Relaxed crystal structures

Sr2Ga3 (Immm), relaxed in r2SCAN:
{"group": "Immm", "cell": {"a": 4.409, "b": 5.855, "c": 10.102}, "sites": [["Sr", "4i", 0, 0, 0.2947], ["Ga", "2b", 0, 0.5, 0.5], ["Ga", "4g", 0, 0.2679, 0]]}

MgIn8 (I4/mmm), relaxed in r2SCAN:
{"group": "I4/mmm", "cell": {"a": 9.894, "c": 4.666}, "sites": [["Mg", "2a", 0, 0, 0], ["In", "8h", 0.3359, 0.3359, 0], ["In", "8i", 0.3305, 0, 0]]}
